Relaxed structures: YAs on InGaAs2(001)

The contact is strained to fit the semiconductor's face, in one or more orientations, and the learned potential PET-MAD chose the terminations. DFT then relaxed each cell, with the semiconductor's middle held.

A periodic cell with two interfaces (As47Ga14In15Y20), relaxed in r2SCAN:
96
Lattice="8.3083 0 0 0 8.3083 0 -4.3815 -4.166 35.5158" pbc="T T T"
As 2.077 0 0
As 6.231 0 0
As 2.077 4.154 0
As 6.231 4.154 0
In 2.077 2.077 1.597
In 6.231 2.077 1.597
In 2.077 6.231 1.597
In 6.231 6.231 1.597
As 0 2.077 3.195
As 4.154 2.077 3.195
As 0 6.231 3.195
As 4.154 6.231 3.195
Ga 0 0 4.557
Ga 4.154 0 4.557
Ga 0 4.154 4.557
Ga 4.154 4.154 4.557
As 2.075 -0.002 5.924
As 6.233 -0.003 5.923
As 2.079 4.151 5.923
As 6.229 4.152 5.924
In 2.078 2.075 7.532
In 6.229 2.073 7.531
In 2.077 6.227 7.531
In 6.231 6.229 7.532
As 4.154 1.867 9.142
As -0.001 2.277 9.138
As -0.001 6.02 9.14
As 4.153 6.432 9.141
Ga 0.008 -0.006 9.874
Ga 4.159 4.149 9.877
As 1.963 -0.005 11.979
As 6.329 -0.006 11.982
As 2.176 4.149 11.98
As 6.117 4.149 11.981
Y 4.146 1.99 12.088
Y -0.009 2.155 12.081
Y -0.01 6.144 12.086
Y 4.146 6.309 12.086
Y 2.04 -0.007 14.936
Y 6.248 -0.008 14.942
Y 2.096 4.147 14.936
Y 6.192 4.148 14.942
As 4.146 2.026 14.965
As -0.012 2.114 14.952
As -0.009 6.18 14.962
As 4.143 6.268 14.963
Y -0.012 2.071 17.833
Y -0.01 -2.087 17.859
Y 4.141 -2.083 17.855
As -2.074 -0.012 17.865
As 2.054 -0.005 17.852
Y 4.149 2.067 17.867
As -2.1 4.149 17.865
As 2.082 4.142 17.852
As -0.039 2.075 20.72
As -0.005 -2.092 20.767
As 4.13 -2.079 20.774
Y -2.1 -0.035 20.775
Y 2.072 0.006 20.751
As 4.171 2.061 20.791
Y 2.069 4.132 20.755
Y -2.101 4.172 20.773
Y -0.024 2.074 23.497
Y 0.079 -2.09 23.643
Y 4.014 -2.094 23.649
As 2.059 0.032 23.668
Y 4.19 2.072 23.702
As 2.065 4.095 23.675
As -2.065 -0.042 23.813
As -2.073 4.179 23.811
In -2.153 -2.07 26.028
In 1.704 1.94 26.068
As 0.293 -2.093 26.748
As 3.681 -2.084 26.729
As 4.263 2.058 26.812
In -1.191 2.078 26.901
Ga -0.229 -0.122 28.134
Ga -0.259 4.268 28.148
Ga 3.964 -0.042 28.2
Ga 3.94 4.166 28.183
As 1.832 4.117 29.546
As -2.284 -0.054 29.61
As 1.848 0.009 29.553
As -2.311 4.186 29.61
In -2.304 -2.089 31.193
In 1.85 -2.089 31.193
In -2.304 2.065 31.193
In 1.85 2.065 31.193
As -0.227 -2.089 32.79
As 3.927 -2.089 32.79
As -0.227 2.065 32.79
As 3.927 2.065 32.79
Ga -0.227 -0.012 34.153
Ga 3.927 -0.012 34.153
Ga -0.227 4.142 34.153
Ga 3.927 4.142 34.153

A periodic cell with two interfaces (As66Ga20In23Y25), relaxed in r2SCAN:
134
Lattice="4.1541 8.3083 0 -8.3083 4.1541 0 -0.6114 5.9135 39.9291" pbc="T T T"
As -6.231 4.154 0
As -2.077 4.154 0
As 2.077 4.154 0
As -2.077 8.308 0
As 2.077 8.308 0
In -2.077 2.077 1.597
In -6.231 6.231 1.597
In -2.077 6.231 1.597
In 2.077 6.231 1.597
In -2.077 10.385 1.597
As 0 2.077 3.195
As -4.154 6.231 3.195
As 0 6.231 3.195
As -4.154 10.385 3.195
As 0 10.385 3.195
Ga -4.154 4.154 4.557
Ga 0 4.154 4.557
Ga -4.154 8.308 4.557
Ga 0 8.308 4.557
Ga -4.154 12.462 4.557
As -6.228 4.12 5.918
As -2.078 4.151 5.921
As -6.235 8.337 5.918
As -2.072 8.3 5.906
As 2.072 8.311 5.906
In -6.233 6.228 7.473
In -2.026 6.232 7.521
In 2.1 6.265 7.545
In -2.103 10.344 7.546
In 2.023 10.377 7.521
As -0.015 1.961 9.036
As -4.142 6.334 9.037
As 0.038 6.207 9.146
As -0.04 10.397 9.147
As -4.156 10.379 9.185
Ga 0.103 4.006 10.375
Ga -4.259 4.288 10.376
Ga 0.001 8.301 10.534
Ga -4.259 8.312 10.566
Ga -4.051 12.445 10.566
As -2.077 4.148 11.513
As -6.288 7.929 11.933
As 2.135 8.194 11.943
As -2.136 8.406 11.94
As -2.022 12.824 11.934
In -1.667 6.128 13.135
In 1.665 10.475 13.133
In 1.303 5.946 13.151
In -1.307 10.651 13.151
Y -6.233 6.221 14.605
As -3.32 5.805 15.388
As 3.316 10.79 15.386
As -5.813 9.131 15.5
As -2.499 11.617 15.502
As -0.002 8.297 15.725
Y -2.874 8.701 15.668
Y -5.438 12.047 15.658
Y -0.382 5.408 15.873
Y 0.377 11.184 15.872
As -6.233 6.218 18.389
Y -3.361 5.829 18.524
As -2.927 8.714 18.501
Y -5.823 9.097 18.522
Y 3.358 10.763 18.519
Y -2.489 11.648 18.522
As -5.387 12.03 18.487
As -0.434 5.365 18.616
Y -0.003 8.296 18.587
As 0.428 11.229 18.614
As -3.325 5.812 21.421
Y -6.237 6.221 21.362
Y -2.911 8.718 21.427
As -5.811 9.126 21.418
As 3.32 10.779 21.409
As -2.495 11.615 21.42
Y -5.399 12.028 21.405
Y -0.414 5.38 21.473
As 0 8.296 21.46
Y 0.415 11.202 21.464
Y -3.319 5.814 24.285
Y 0.008 8.276 24.318
Y -5.828 9.126 24.314
Y -2.492 11.632 24.291
As -5.398 12.026 24.302
As -2.079 14.525 24.267
Y -4.992 14.945 24.306
As -0.428 5.389 24.371
As -2.9 8.713 24.376
As 0.4 11.21 24.361
Y -5.384 12.023 27.095
Y -2.149 14.567 27.071
Y -0.374 5.304 27.248
Y -2.962 8.714 27.196
Y 0.444 11.188 27.155
As -5.042 14.897 27.243
As -3.359 5.799 27.29
As 0.009 8.302 27.292
As -5.804 9.123 27.284
As -2.488 11.596 27.316
In 0.78 7.593 29.78
In -2.711 12.678 29.795
In -2.977 5.816 29.932
In -2.836 15.52 30.148
As -0.388 5.182 30.277
As -5.043 11.813 30.875
As -4.578 7.836 31.088
As -0.493 12.264 31.19
As -1.168 8.343 31.252
Ga -5.429 13.687 32.381
Ga -4.795 9.896 32.504
Ga -0.578 6.333 32.572
Ga -0.784 10.231 32.629
As -3.991 15.535 32.554
Ga -0.474 14.271 32.68
As -6.838 10.084 33.933
As 1.19 10.024 34.042
As -2.823 10.121 33.991
As 1.587 14.21 34.007
As -2.515 14.254 34.028
In -2.689 7.991 35.606
In -6.843 12.145 35.606
In -2.689 12.145 35.606
In 1.466 12.145 35.606
In -2.689 16.299 35.606
As -4.766 7.991 37.204
As -0.611 7.991 37.204
As -4.766 12.145 37.204
As -0.611 12.145 37.204
As -4.766 16.299 37.204
Ga -0.611 5.914 38.566
Ga -4.766 10.068 38.566
Ga -0.611 10.068 38.566
Ga -4.766 14.222 38.566
Ga -0.611 14.222 38.566
